Relaxed structures from a DFT study of Co on Sc's site in ScAl7N8 (Cm)

They can include metastable forms and reference structures, such as a clean host or a free molecule. Learned potentials proposed many of the starting structures, and made any amorphous part.

A periodic cell (Al28CoN32Sc3, charge +1, atomic moments summing to 4.4 μB), relaxed in r2SCAN:
64
Lattice="-5.0116 6.3218 5.4805 5.0116 6.3218 -5.4805 -5.0257 6.3218 -5.484" pbc="T T T"
Al 0.029 11.079 -8.222
N -0.626 9.511 -7.443
Al -2.512 9.493 -7.337
Al -2.455 12.643 -7.306
N -0.535 12.643 -7.291
Al -2.513 15.793 -7.338
Co -4.972 6.321 -5.481
Al 0.01 6.322 -5.464
N 1.931 6.321 -5.467
Al -4.974 9.466 -5.485
N -3.03 9.489 -5.473
Sc -0.02 9.492 -5.484
N 2.07 9.464 -5.477
N -2.97 12.644 -5.483
Al -4.975 15.821 -5.484
N -3.031 15.801 -5.474
N -5.555 7.875 -4.57
Al 2.545 7.88 -4.561
N -5.558 17.411 -4.57
N -0.619 7.807 -4.511
Al -2.495 7.905 -4.533
N -5.597 10.932 -4.496
Al -2.472 11.088 -4.529
N -0.583 11.166 -4.457
Al -2.473 14.2 -4.529
N -5.598 14.354 -4.496
N -3.084 4.73 -2.728
Al 0.028 4.765 -2.75
N 1.948 4.759 -2.747
Al -4.983 7.886 -2.741
N -3.085 7.913 -2.727
Al 0.029 7.877 -2.749
N 1.949 7.883 -2.748
Al -4.987 11.038 -2.732
N -3.069 11.062 -2.712
Al 0.041 11.069 -2.7
Al -4.988 14.249 -2.732
N -3.069 14.224 -2.712
N -5.638 9.454 -1.961
N -0.616 6.321 -1.937
Al -2.441 3.16 -1.827
N -0.524 3.17 -1.828
Al -2.501 6.321 -1.843
Al -2.441 9.482 -1.826
N -0.524 9.473 -1.828
Al -7.481 12.645 -1.849
N -5.569 12.643 -1.828
Al -2.515 12.643 -1.802
N -0.575 12.642 -1.788
Al -4.971 6.321 0.043
N -3.011 6.32 0.021
Sc -0.021 6.321 0.01
Sc -5.033 9.473 -0.002
N -2.944 9.5 0.004
N -8.072 12.646 -0.006
Al -2.458 4.713 0.947
Al -2.459 7.929 0.947
Al -7.509 11.063 0.946
Al -2.468 11.083 0.919
N -5.596 7.798 1.024
N -5.632 11.159 0.969
N -3.072 4.751 2.761
Al -4.972 7.895 2.781
N -3.073 7.894 2.76

A periodic cell (Al28CoN32Sc3, charge +3, atomic moments summing to 2.6 μB), relaxed in r2SCAN:
64
Lattice="-5.0116 6.3218 5.4805 5.0116 6.3218 -5.4805 -5.0257 6.3218 -5.484" pbc="T T T"
Al 0.049 11.098 -8.162
N -0.621 9.523 -7.442
Al -2.506 9.499 -7.331
Al -2.463 12.645 -7.283
N -0.538 12.645 -7.258
Co -4.991 6.323 -5.482
N -3.162 6.323 -5.481
Al 0.006 6.323 -5.461
N 1.926 6.323 -5.463
N 2.082 9.447 -5.457
Al -4.947 9.481 -5.504
N -3.024 9.489 -5.466
Sc -0.029 9.49 -5.474
N -2.985 12.645 -5.467
Al -4.947 15.808 -5.504
N -3.023 15.8 -5.466
N -5.519 7.793 -4.558
N -5.519 17.497 -4.559
N -0.643 7.795 -4.506
Al -2.506 7.942 -4.493
Al 2.503 7.865 -4.545
N -5.591 10.898 -4.481
Al -2.474 11.098 -4.518
Al -2.474 14.191 -4.518
N -5.59 14.391 -4.481
N -0.581 11.17 -4.442
N -3.078 4.731 -2.701
Al 0.027 4.774 -2.739
N 1.954 4.764 -2.74
Al -4.963 7.869 -2.682
N -3.078 7.915 -2.701
Al 0.027 7.871 -2.739
N 1.954 7.881 -2.74
Al -4.984 11.034 -2.719
Al 0.062 11.04 -2.708
N -3.056 11.069 -2.696
N -3.057 14.221 -2.696
Al -4.984 14.256 -2.719
N -5.632 9.444 -1.961
N -0.607 6.323 -1.922
Al -7.517 9.468 -1.851
Al -7.494 12.644 -1.88
Al -2.434 3.153 -1.808
N -0.517 3.171 -1.821
Al -2.489 6.323 -1.819
Al -2.433 9.493 -1.808
N -0.516 9.474 -1.821
N -5.586 12.645 -1.815
Al -2.543 12.645 -1.79
N -0.518 12.644 -1.739
N -2.992 6.323 0.042
Sc -0.037 6.323 0.029
Sc -5.041 9.477 0.007
N -2.929 9.52 0.023
Al -4.959 6.323 0.064
Al -2.509 11.103 0.935
Al -2.455 4.705 0.955
N -5.592 7.797 1.039
Al -2.455 7.94 0.955
Al -7.518 11.026 0.987
N -5.654 11.172 0.974
N -3.064 4.744 2.768
Al -4.95 7.927 2.773
N -3.064 7.901 2.768

A periodic cell (Al28CoN32Sc3, charge -2, atomic moments summing to 2 μB), relaxed in r2SCAN:
64
Lattice="-5.0116 6.3218 5.4805 5.0116 6.3218 -5.4805 -5.0257 6.3218 -5.484" pbc="T T T"
Al 0.007 11.079 -8.21
N -0.64 9.504 -7.38
Al -2.522 9.502 -7.298
Al -2.445 12.656 -7.283
N -0.533 12.661 -7.257
Co -4.89 18.779 -5.623
N -2.857 6.352 -5.458
N 2.069 9.486 -5.463
Sc -5.038 12.675 -5.46
N -2.958 12.66 -5.454
N -3.019 15.81 -5.453
Al -4.985 15.945 -5.458
Al -0.038 6.342 -5.443
N 1.896 6.335 -5.449
Al -5.003 9.436 -5.432
N -3.04 9.506 -5.442
Sc -0.007 9.5 -5.438
N -0.604 7.836 -4.463
N -5.584 7.949 -4.508
Al -2.505 7.892 -4.526
Al 2.604 7.881 -4.548
N -5.604 10.978 -4.497
Al -2.465 11.093 -4.503
Al -2.475 14.23 -4.511
N -5.602 14.367 -4.495
N -0.579 11.17 -4.435
N -5.643 17.322 -4.43
Al -5 7.904 -2.772
N -3.089 4.743 -2.7
Al 0.02 4.77 -2.716
N 1.925 4.775 -2.697
N -3.088 7.931 -2.699
Al 0.027 7.901 -2.718
N 1.941 7.894 -2.711
Al -5.004 11.059 -2.729
N -3.098 11.063 -2.702
Al -5.007 14.271 -2.725
N -3.1 14.263 -2.707
Al 0.034 11.139 -2.598
N -0.632 6.336 -1.919
N -5.645 9.485 -1.941
N -0.681 12.699 -1.936
Al -2.445 3.176 -1.807
N -0.53 3.185 -1.809
Al -2.518 6.339 -1.83
Al -7.526 9.495 -1.835
Al -2.45 9.498 -1.805
N -0.543 9.475 -1.816
Al -7.507 12.654 -1.781
N -5.562 12.661 -1.838
Al -2.515 12.664 -1.792
N -3.025 6.341 0.038
Sc -5.045 9.502 0.011
N -2.974 9.508 0.015
Al -4.987 6.333 0.072
Al -7.529 11.119 0.939
Al -2.451 11.099 0.947
Al -2.46 4.731 0.959
N -5.602 7.83 1.013
Al -2.458 7.956 0.961
N -5.617 11.162 1.014
N -3.059 4.761 2.758
Al -4.994 7.89 2.796
N -3.078 7.914 2.77

A periodic cell (Al28CoN32Sc3, charge -2, atomic moments summing to 1.9 μB), relaxed in r2SCAN:
64
Lattice="-5.0116 6.3218 5.4805 5.0116 6.3218 -5.4805 -5.0257 6.3218 -5.484" pbc="T T T"
Al 0.035 11.094 -8.246
N -0.614 9.514 -7.409
Al -2.496 9.503 -7.311
Al -2.424 12.662 -7.293
N -0.512 12.663 -7.271
N -2.834 6.34 -5.453
N 1.923 6.34 -5.461
N -3.014 9.503 -5.452
Sc 0.008 9.491 -5.466
N 2.085 9.488 -5.475
Sc -5.015 12.662 -5.466
N -2.937 12.662 -5.463
N -3.015 15.82 -5.453
Al -0.02 6.339 -5.442
Al -4.974 9.419 -5.44
Al -4.979 15.908 -5.445
N -0.585 7.841 -4.468
Al -2.492 7.88 -4.532
Al 2.616 7.889 -4.547
N -5.577 7.965 -4.487
N -5.584 10.97 -4.5
Al -2.45 11.091 -4.519
N -0.564 11.164 -4.474
Al -2.45 14.235 -4.521
N -5.584 14.354 -4.499
N -5.583 17.35 -4.479
Al -4.977 7.908 -2.768
N -3.063 4.746 -2.7
Al 0.048 4.772 -2.721
N 1.957 4.779 -2.708
N -3.065 7.936 -2.699
Al 0.046 7.905 -2.723
N 1.955 7.899 -2.712
Al -4.988 11.056 -2.731
N -3.08 11.06 -2.716
Al 0.048 11.116 -2.676
Al -4.988 14.269 -2.729
N -3.08 14.266 -2.717
N -0.669 12.665 -1.99
N -0.608 6.339 -1.922
N -5.628 9.49 -1.933
Al -2.423 3.179 -1.817
N -0.507 3.185 -1.812
Al -2.494 6.341 -1.835
Al -7.508 9.495 -1.831
Al -2.429 9.502 -1.811
N -0.515 9.491 -1.815
Al -7.498 12.66 -1.776
N -5.542 12.662 -1.839
Al -2.505 12.663 -1.809
N -3.007 6.339 0.032
Sc -5.01 9.51 0.009
N -2.932 9.513 0.013
Al -4.969 6.339 0.053
Al -7.503 11.12 0.947
Al -2.4 11.113 0.936
Al -2.439 4.728 0.955
N -5.575 7.836 1.003
Al -2.439 7.949 0.954
N -5.594 11.161 1.015
N -3.049 4.76 2.757
Al -4.965 7.887 2.797
N -3.05 7.917 2.758
Co -4.921 6.323 5.252

A periodic cell (Al28CoN32Sc3, charge -2, atomic moments summing to 3.2 μB), relaxed in r2SCAN:
64
Lattice="-5.0116 6.3218 5.4805 5.0116 6.3218 -5.4805 -5.0257 6.3218 -5.484" pbc="T T T"
Al 0.016 11.061 -8.234
N -0.62 9.468 -7.44
Al -2.504 9.488 -7.324
Al -2.439 12.659 -7.31
N -0.523 12.658 -7.299
Co -4.968 6.336 -5.475
N -3.031 9.499 -5.453
Sc -0.043 9.478 -5.483
N 2.027 9.478 -5.468
N -2.897 12.658 -5.501
N -3.031 15.817 -5.453
N -2.957 6.336 -5.446
Al -0.01 6.337 -5.412
N 1.922 6.336 -5.448
Al -5 9.446 -5.449
Al -5 15.869 -5.448
Sc -5.005 12.658 -5.316
Al -2.501 7.885 -4.519
Al 2.57 7.902 -4.545
N -5.597 7.955 -4.509
N -5.671 10.9 -4.506
Al -2.475 11.109 -4.513
N -0.583 11.166 -4.471
Al -2.475 14.208 -4.513
N -5.671 14.416 -4.505
N -5.597 17.361 -4.508
N -0.609 7.829 -4.447
Al -4.995 7.934 -2.754
Al -4.968 11.161 -2.786
Al -4.968 14.156 -2.786
N -3.083 4.748 -2.697
Al 0.029 4.783 -2.693
N 1.944 4.767 -2.718
N -3.082 7.926 -2.696
Al 0.029 7.89 -2.692
N 1.944 7.906 -2.719
N -3.046 11.052 -2.692
Al 0.011 11.113 -2.687
N -3.046 14.266 -2.693
N -5.631 9.527 -1.96
N -0.61 6.336 -1.884
N -0.619 12.659 -1.873
Al -2.444 3.182 -1.8
N -0.526 3.177 -1.808
Al -2.491 6.337 -1.812
Al -7.515 9.505 -1.843
Al -2.443 9.492 -1.8
N -0.525 9.497 -1.807
Al -7.502 12.658 -1.773
Al -2.488 12.659 -1.798
N -5.599 12.659 -1.741
Al -5.002 6.336 0.039
N -3.048 6.336 0.04
Sc -5.054 9.518 -0.002
N -2.985 9.518 0.012
Al -2.441 11.093 0.936
Al -2.495 4.721 0.961
N -5.594 7.828 1.009
Al -2.495 7.953 0.96
Al -7.512 11.108 0.961
N -5.62 11.166 1.033
N -3.094 4.771 2.778
Al -5.001 7.883 2.793
N -3.094 7.9 2.777

A periodic cell (Al56CoN64Sc7, atomic moments summing to 3.6 μB), relaxed in r2SCAN:
128
Lattice="-10.0372 -6.3218 -0.0035 10.0372 -6.3218 0.0035 0.0141 -6.3218 10.9645" pbc="T T T"
N -2.946 -9.496 0.001
Al 0.041 -9.515 0.011
N 1.986 -9.491 0.014
Sc 5.016 -9.483 0.006
Co -9.997 -6.329 -0.001
N -8.033 -6.331 0.006
Al -4.977 -6.322 0.029
N -3.021 -6.321 0.018
Sc -0.018 -6.322 0.002
N 2.053 -6.323 0.001
Al 5.026 -6.323 0.031
N 6.953 -6.323 0.019
N 1.986 -3.159 0.014
Sc 5.012 -3.163 0.005
N -2.939 -3.144 0.004
Al 0.042 -3.131 0.012
Al -2.454 -11.083 0.923
N -0.554 -11.056 0.92
Al 2.528 -11.088 0.945
Al -7.504 -7.888 0.943
Al -2.46 -7.928 0.942
Al 2.54 -7.894 0.944
Al 7.593 -7.879 0.926
Al 2.54 -4.754 0.946
Al -2.459 -4.715 0.943
N -0.532 -1.588 0.935
N -0.576 -8.022 0.981
N -5.613 -7.803 0.982
N 4.42 -7.813 0.99
N -5.615 -4.842 0.98
N 4.42 -4.833 0.991
N -0.575 -4.623 0.983
N -3.073 -11.083 2.742
Al 0.034 -11.073 2.716
Al -9.998 -7.894 2.726
Al -4.99 -7.882 2.743
Al 0.033 -7.929 2.743
Al 5.053 -7.883 2.743
N 6.968 -7.884 2.743
Al -4.99 -4.762 2.741
Al 5.051 -4.762 2.744
Al 0.034 -4.716 2.745
N 1.939 -11.052 2.756
N -8.094 -7.917 2.755
N -3.078 -7.89 2.751
N 1.938 -7.92 2.758
N -3.078 -4.753 2.75
N 1.939 -4.726 2.76
N -0.624 -9.504 3.519
N -5.642 -6.322 3.544
N 4.395 -6.323 3.545
N -0.623 -3.143 3.524
Al 2.512 -12.644 3.643
Al -2.509 -9.49 3.63
Al 7.53 -9.476 3.634
Al 2.508 -6.324 3.64
Al -2.435 -12.643 3.654
N -0.52 -12.642 3.66
Al -7.453 -9.483 3.656
N -5.533 -9.483 3.661
Al 2.581 -9.485 3.658
N 4.503 -9.483 3.662
Al -2.437 -6.322 3.655
N -0.519 -6.323 3.662
N -2.948 -12.642 5.479
Al 0.041 -12.642 5.506
N 1.995 -12.643 5.501
Sc 5.02 -12.642 5.481
N -7.971 -9.484 5.479
Al -4.974 -9.482 5.51
N -3.016 -9.478 5.495
Sc -0.012 -9.472 5.474
N 2.062 -9.481 5.481
Al 5.062 -9.482 5.513
N 7.02 -9.485 5.498
N -2.943 -6.32 5.481
Al 0.042 -6.319 5.521
N 1.995 -6.322 5.5
Sc 5.015 -6.321 5.482
Sc -0.008 -3.166 5.477
Al -2.459 -14.208 6.425
Al 2.559 -14.241 6.43
Al -2.459 -11.077 6.426
Al 7.581 -11.081 6.439
Al -7.48 -11.048 6.429
Al 2.559 -11.045 6.429
Al -2.456 -7.881 6.436
Al 2.556 -7.917 6.431
N -0.574 -14.131 6.468
N -0.573 -11.151 6.467
N -5.594 -10.968 6.473
N 4.445 -10.968 6.474
N -5.591 -7.996 6.471
N 4.442 -7.996 6.475
N -0.571 -7.796 6.503
N -0.571 -4.841 6.499
Al -4.985 -14.241 8.233
N -3.073 -14.236 8.238
Al 0.04 -14.206 8.23
N 1.947 -14.211 8.24
N -8.084 -11.078 8.242
Al 0.04 -11.077 8.229
N 1.947 -11.076 8.239
N 6.973 -11.057 8.249
Al -4.984 -11.045 8.235
N -3.072 -11.047 8.24
Al 5.06 -11.048 8.236
Al -4.976 -7.915 8.233
N -3.063 -7.906 8.246
N 1.949 -7.888 8.244
Al -9.989 -11.083 8.265
Al 0.045 -7.871 8.274
N -0.615 -12.641 9.027
N -5.631 -9.479 9.032
N 4.405 -9.484 9.033
Al -2.428 -15.805 9.139
N -0.514 -15.798 9.142
Al 2.522 -15.803 9.126
Al -2.499 -12.642 9.122
Al 2.582 -12.644 9.141
N 4.495 -12.643 9.144
Al -2.426 -9.478 9.141
N -0.512 -9.482 9.143
Al 2.521 -9.484 9.125
N -0.588 -6.308 9.14
Al -7.471 -12.648 9.15
N -5.542 -12.643 9.155
Al 7.548 -12.642 9.165

A periodic cell (Al56CoN64Sc7, charge +2), relaxed in r2SCAN:
128
Lattice="-10.0372 -6.3218 -0.0035 10.0372 -6.3218 0.0035 0.0141 -6.3218 10.9645" pbc="T T T"
Sc -5.02 -9.475 0.001
N -2.926 -9.509 0.005
N 1.981 -9.488 0.007
Co -10.005 -6.323 -0.004
N -8.181 -6.322 0.002
Al -4.965 -6.322 0.024
N -3.015 -6.322 0.018
Sc -0.02 -6.322 0.008
Al 4.994 -6.321 0.022
N 6.932 -6.322 0.015
Sc -5.021 -3.167 0
N 1.98 -3.156 0.007
N -2.926 -3.135 0.006
N -0.518 -11.168 0.87
Al -2.511 -11.099 0.917
Al -2.454 -7.932 0.945
Al 2.542 -7.886 0.946
Al 7.525 -7.867 0.922
Al 2.542 -4.758 0.946
Al -2.455 -4.712 0.945
N -0.519 -1.478 0.87
Al 2.518 -11.044 0.963
N -0.57 -8.051 0.974
Al -7.519 -7.922 0.959
N -5.648 -7.786 0.968
N 4.422 -7.82 0.984
N -5.648 -4.857 0.967
N 4.422 -4.823 0.983
N -0.57 -4.594 0.975
N -3.066 -11.088 2.731
Al -4.998 -7.881 2.738
N -3.085 -7.892 2.74
Al 0.042 -7.932 2.739
Al 5.045 -7.882 2.743
N 6.971 -7.879 2.736
Al -4.998 -4.763 2.738
N -3.085 -4.753 2.74
Al 5.045 -4.761 2.742
Al 0.041 -4.713 2.74
Al 0.056 -14.196 2.761
Al 0.057 -11.092 2.761
N 1.939 -11.052 2.757
N -8.099 -7.914 2.753
N 1.94 -7.919 2.756
N 1.94 -4.725 2.756
N -0.629 -9.521 3.488
N -5.64 -6.322 3.538
N 4.397 -6.322 3.541
N -0.629 -3.124 3.489
Al 2.525 -12.644 3.648
Al -2.519 -9.489 3.621
Al 7.518 -9.478 3.625
Al -2.444 -6.322 3.649
Al 2.511 -6.322 3.639
Al -2.442 -12.644 3.661
N -0.523 -12.644 3.663
Al -7.454 -9.489 3.661
N -5.534 -9.482 3.656
Al 2.583 -9.477 3.664
N 4.503 -9.483 3.659
N -0.52 -6.322 3.658
N -2.949 -12.643 5.478
Al 0.049 -12.644 5.516
N 1.998 -12.644 5.494
Sc 5.02 -12.643 5.481
N -7.992 -9.482 5.475
Al -4.968 -9.481 5.506
N -3.003 -9.478 5.49
Sc -0.031 -9.469 5.468
N 2.045 -9.483 5.478
Al 5.07 -9.484 5.51
N 7.034 -9.488 5.494
Sc 10.007 -9.496 5.472
N -2.94 -6.322 5.476
Al 0.05 -6.322 5.523
N 1.996 -6.322 5.499
Sc 5.013 -6.321 5.481
Al -2.46 -14.207 6.424
Al 2.56 -14.242 6.423
Al -2.46 -11.079 6.425
Al 7.576 -11.087 6.436
Al -7.478 -11.043 6.414
Al 2.56 -11.045 6.423
Al -2.461 -7.878 6.433
Al 2.559 -7.923 6.417
N -0.571 -14.138 6.463
N -0.571 -11.149 6.462
N -5.595 -10.965 6.47
N 4.449 -10.966 6.471
N -5.588 -7.999 6.468
N 4.442 -8 6.473
N -0.572 -7.786 6.528
N -0.572 -4.858 6.528
N -3.075 -14.236 8.241
Al 0.049 -14.199 8.22
N 1.951 -14.213 8.236
N -8.081 -11.073 8.24
N -3.075 -11.052 8.241
Al 0.049 -11.088 8.22
N 1.951 -11.074 8.235
Al 5.059 -11.051 8.23
Al -4.986 -11.042 8.23
Al -4.978 -7.914 8.227
N 1.956 -7.893 8.243
Al 5.051 -7.923 8.233
Al 0.073 -17.365 8.264
N 6.987 -11.063 8.255
N -3.05 -7.902 8.251
Al 0.073 -7.923 8.264
N -0.607 -12.644 9.032
N -5.622 -9.476 9.033
N 4.415 -9.489 9.037
Al -2.43 -15.801 9.134
N -0.514 -15.798 9.137
Al 2.538 -15.793 9.117
Al -7.474 -12.644 9.098
Al -2.491 -12.644 9.118
Al 2.583 -12.644 9.132
N 4.498 -12.643 9.137
Al -2.43 -9.486 9.134
N -0.514 -9.49 9.137
Al 2.538 -9.495 9.117
N -5.567 -12.643 9.166
Al 7.49 -12.644 9.174
N -0.542 -6.322 9.258
Al 0.075 -15.816 10.937
Al 0.074 -9.472 10.937
N 2.066 -12.644 10.961

A periodic cell (Al56CoN64Sc7, charge -2, atomic moments summing to 2 μB), relaxed in r2SCAN:
128
Lattice="-10.0372 -6.3218 -0.0035 10.0372 -6.3218 0.0035 0.0141 -6.3218 10.9645" pbc="T T T"
N -2.952 -9.498 -0.002
Al 0.024 -9.549 0.034
N 1.987 -9.479 0.016
Sc 5.002 -9.475 0.003
N -7.855 -6.31 0.007
Al -5.028 -6.322 0.028
N -3.042 -6.32 0.018
N 2.052 -6.323 0
Al 5.032 -6.323 0.036
N 6.94 -6.324 0.017
N 2.009 -3.17 0.016
Sc 5.01 -3.173 0.007
Al 0.046 -3.04 0.008
Al -2.396 -11.095 0.915
Al 2.529 -11.093 0.937
Al -7.515 -7.862 0.919
Al -2.466 -7.928 0.938
Al 2.532 -7.893 0.944
Al 7.601 -7.884 0.932
Al 2.535 -4.751 0.945
Al -2.458 -4.709 0.936
N -0.55 -11.03 0.958
N -0.581 -8.005 0.981
N -5.59 -7.827 0.998
N 4.41 -7.807 0.999
N -5.593 -4.818 0.998
N 4.414 -4.841 1
N -0.574 -4.622 0.973
N -0.609 -1.665 1.029
N -3.072 -11.085 2.747
Al 0.032 -11.075 2.692
Al -10.005 -7.898 2.72
Al -4.98 -7.888 2.745
Al 0.025 -7.932 2.742
Al 5.047 -7.883 2.748
Al -4.981 -4.758 2.746
Al 5.06 -4.765 2.742
Al 0.024 -4.707 2.735
N 1.95 -11.049 2.764
N -8.088 -7.918 2.759
N -3.069 -7.891 2.761
N 1.936 -7.917 2.762
N 6.946 -7.885 2.763
N -3.07 -4.755 2.76
N 1.935 -4.725 2.762
N -0.613 -9.497 3.545
N 4.387 -6.321 3.548
Al 2.514 -12.644 3.634
Al -2.492 -9.495 3.632
Al 7.537 -9.474 3.639
N -5.633 -6.323 3.551
Al 2.501 -6.32 3.642
N -0.621 -3.154 3.556
Al -2.428 -12.646 3.65
N -0.516 -12.642 3.678
Al -7.453 -9.479 3.65
N -5.531 -9.488 3.664
Al 2.577 -9.489 3.657
N 4.498 -9.483 3.668
Al -2.426 -6.323 3.659
N -0.512 -6.322 3.665
Sc 0.005 -15.802 5.483
N -2.949 -12.643 5.48
Al 0.04 -12.642 5.506
N 1.998 -12.645 5.5
N -7.957 -9.482 5.478
Al -4.97 -9.482 5.509
N -3.015 -9.48 5.499
Sc 0 -9.477 5.489
N 2.077 -9.484 5.481
Al 5.061 -9.484 5.511
N 7.013 -9.485 5.502
Sc -5.007 -6.323 5.483
N -2.935 -6.324 5.487
Al 0.039 -6.326 5.532
N 1.998 -6.321 5.499
Sc 5.017 -6.321 5.48
Al -2.46 -14.209 6.429
Al 2.56 -14.239 6.43
Al -2.457 -11.078 6.43
Al 7.59 -11.079 6.443
Al -7.481 -11.049 6.433
Al 2.557 -11.048 6.43
Al -2.431 -7.884 6.45
Al 2.557 -7.918 6.432
N -0.578 -14.126 6.473
N -0.576 -11.161 6.471
N -5.593 -10.967 6.465
N 4.442 -10.972 6.472
N -5.593 -7.996 6.469
N 4.447 -7.998 6.465
N -0.552 -7.813 6.504
N -0.568 -4.825 6.474
Al -4.987 -14.24 8.23
N -3.075 -14.241 8.236
Al 0.031 -14.208 8.237
N 1.943 -14.211 8.238
N -8.089 -11.076 8.232
Al 0.03 -11.076 8.235
N 1.944 -11.077 8.238
Al -4.988 -11.048 8.231
N -3.079 -11.048 8.234
Al 5.056 -11.047 8.236
N 6.953 -11.049 8.241
Al -4.981 -7.92 8.234
N -3.083 -7.915 8.243
N 1.972 -7.895 8.227
Al -10.003 -11.097 8.265
Al 0.057 -7.842 8.348
N -0.629 -12.644 9.022
N -5.645 -9.482 9.022
N 4.403 -9.486 9.028
N -0.651 -6.289 9.014
Al -2.428 -15.812 9.143
N -0.515 -15.793 9.14
Al 2.507 -15.813 9.13
N -5.527 -12.643 9.127
Al -2.515 -12.643 9.126
Al 2.576 -12.643 9.142
N 4.486 -12.644 9.144
Al -2.43 -9.479 9.142
N -0.53 -9.504 9.132
Al 2.518 -9.475 9.13
Al -7.487 -12.651 9.174
Al 7.56 -12.641 9.16
Co 0.149 -6.509 10.84
Sc -0.01 -12.633 10.963
N -2.956 -9.472 10.959

A periodic cell (Al56CoN64Sc7, charge -1, atomic moments summing to 2.7 μB), relaxed in r2SCAN:
128
Lattice="-10.0372 -6.3218 -0.0035 10.0372 -6.3218 0.0035 0.0141 -6.3218 10.9645" pbc="T T T"
N -2.952 -9.493 0
Al 0.032 -9.53 0.029
N 1.988 -9.483 0.016
Sc 5.013 -9.476 0.007
N -7.942 -6.322 -0.001
Al -4.995 -6.322 0.03
N -3.03 -6.322 0.018
Sc -0.019 -6.322 0.003
N 2.051 -6.322 0.001
Al 5.035 -6.322 0.034
N 6.953 -6.322 0.019
N -2.952 -3.15 0
N 1.988 -3.161 0.016
Sc 5.013 -3.167 0.007
Al 0.032 -3.114 0.029
Al -2.425 -11.084 0.924
Al 2.534 -11.095 0.935
Al -7.504 -7.87 0.932
Al -2.464 -7.928 0.942
Al 2.538 -7.893 0.944
Al 7.612 -7.881 0.928
Al 2.538 -4.751 0.944
Al -2.465 -4.716 0.942
N -0.561 -11.018 0.964
N -0.581 -8.01 0.986
N -5.598 -7.814 0.99
N 4.417 -7.808 0.997
N -5.598 -4.829 0.989
N 4.417 -4.835 0.996
N -0.581 -4.633 0.987
N -0.561 -1.626 0.963
N -3.077 -11.082 2.748
Al 0.036 -11.069 2.711
Al -10.001 -7.897 2.707
Al -4.984 -7.884 2.744
Al 0.029 -7.93 2.747
Al 5.053 -7.881 2.746
Al -4.985 -4.759 2.744
Al 5.053 -4.762 2.746
Al 0.029 -4.714 2.747
N 1.95 -11.05 2.761
N -8.088 -7.916 2.757
N -3.072 -7.89 2.758
N 1.937 -7.918 2.759
N 6.96 -7.884 2.752
N -3.072 -4.754 2.758
N 1.937 -4.725 2.76
N -0.619 -9.497 3.54
N -5.637 -6.322 3.548
N 4.39 -6.322 3.549
N -0.62 -3.147 3.54
Al 2.512 -12.644 3.64
Al -2.502 -9.493 3.634
Al 7.535 -9.473 3.637
Al 2.505 -6.322 3.64
Al -2.431 -12.644 3.651
N -0.518 -12.644 3.669
Al -7.455 -9.479 3.654
N -5.534 -9.483 3.663
Al 2.582 -9.487 3.657
N 4.503 -9.482 3.667
Al -2.433 -6.322 3.66
N -0.517 -6.322 3.665
N -2.949 -12.644 5.481
Al 0.04 -12.644 5.505
N 1.997 -12.644 5.504
Sc 5.023 -12.643 5.484
N -7.965 -9.483 5.48
Al -4.975 -9.484 5.51
N -3.019 -9.481 5.498
Sc -0.002 -9.479 5.48
N 2.072 -9.483 5.483
Al 5.062 -9.482 5.514
N 7.018 -9.485 5.502
N -2.942 -6.322 5.486
Al 0.042 -6.322 5.523
N 1.997 -6.322 5.5
Sc 5.016 -6.322 5.481
Sc -0.002 -3.165 5.48
Al -2.457 -14.209 6.427
Al 2.56 -14.241 6.432
Al -2.457 -11.078 6.428
Al 7.589 -11.081 6.443
Al -7.48 -11.048 6.432
Al 2.56 -11.046 6.432
Al -2.449 -7.885 6.439
Al 2.558 -7.917 6.436
N -0.574 -14.13 6.471
N -0.574 -11.157 6.471
N -5.592 -10.968 6.471
N 4.446 -10.969 6.475
N -5.591 -7.996 6.472
N 4.445 -7.997 6.474
N -0.566 -7.807 6.488
N -0.566 -4.836 6.488
Al -4.982 -14.241 8.234
N -3.07 -14.241 8.238
Al 0.035 -14.211 8.235
N 1.944 -14.21 8.241
N -8.082 -11.076 8.237
Al 0.035 -11.077 8.234
N 1.945 -11.078 8.241
N 6.968 -11.056 8.248
Al -4.982 -11.046 8.234
N -3.07 -11.047 8.238
Al 5.062 -11.048 8.24
Al -4.975 -7.917 8.236
N -3.069 -7.91 8.244
N 1.956 -7.89 8.24
Al -9.995 -11.104 8.272
Al 0.043 -7.863 8.275
N -0.621 -12.644 9.027
N -5.635 -9.481 9.028
N 4.402 -9.484 9.032
Al -2.424 -15.811 9.143
N -0.512 -15.8 9.145
Al 2.515 -15.808 9.129
N -5.528 -12.643 9.142
Al -2.506 -12.644 9.125
Al 2.582 -12.644 9.143
N 4.492 -12.643 9.145
Al -2.424 -9.476 9.143
N -0.512 -9.488 9.144
Al 2.515 -9.48 9.129
N -0.596 -6.322 9.085
Al -7.467 -12.644 9.162
Al 7.576 -12.644 9.166
Co -9.948 -12.644 10.959
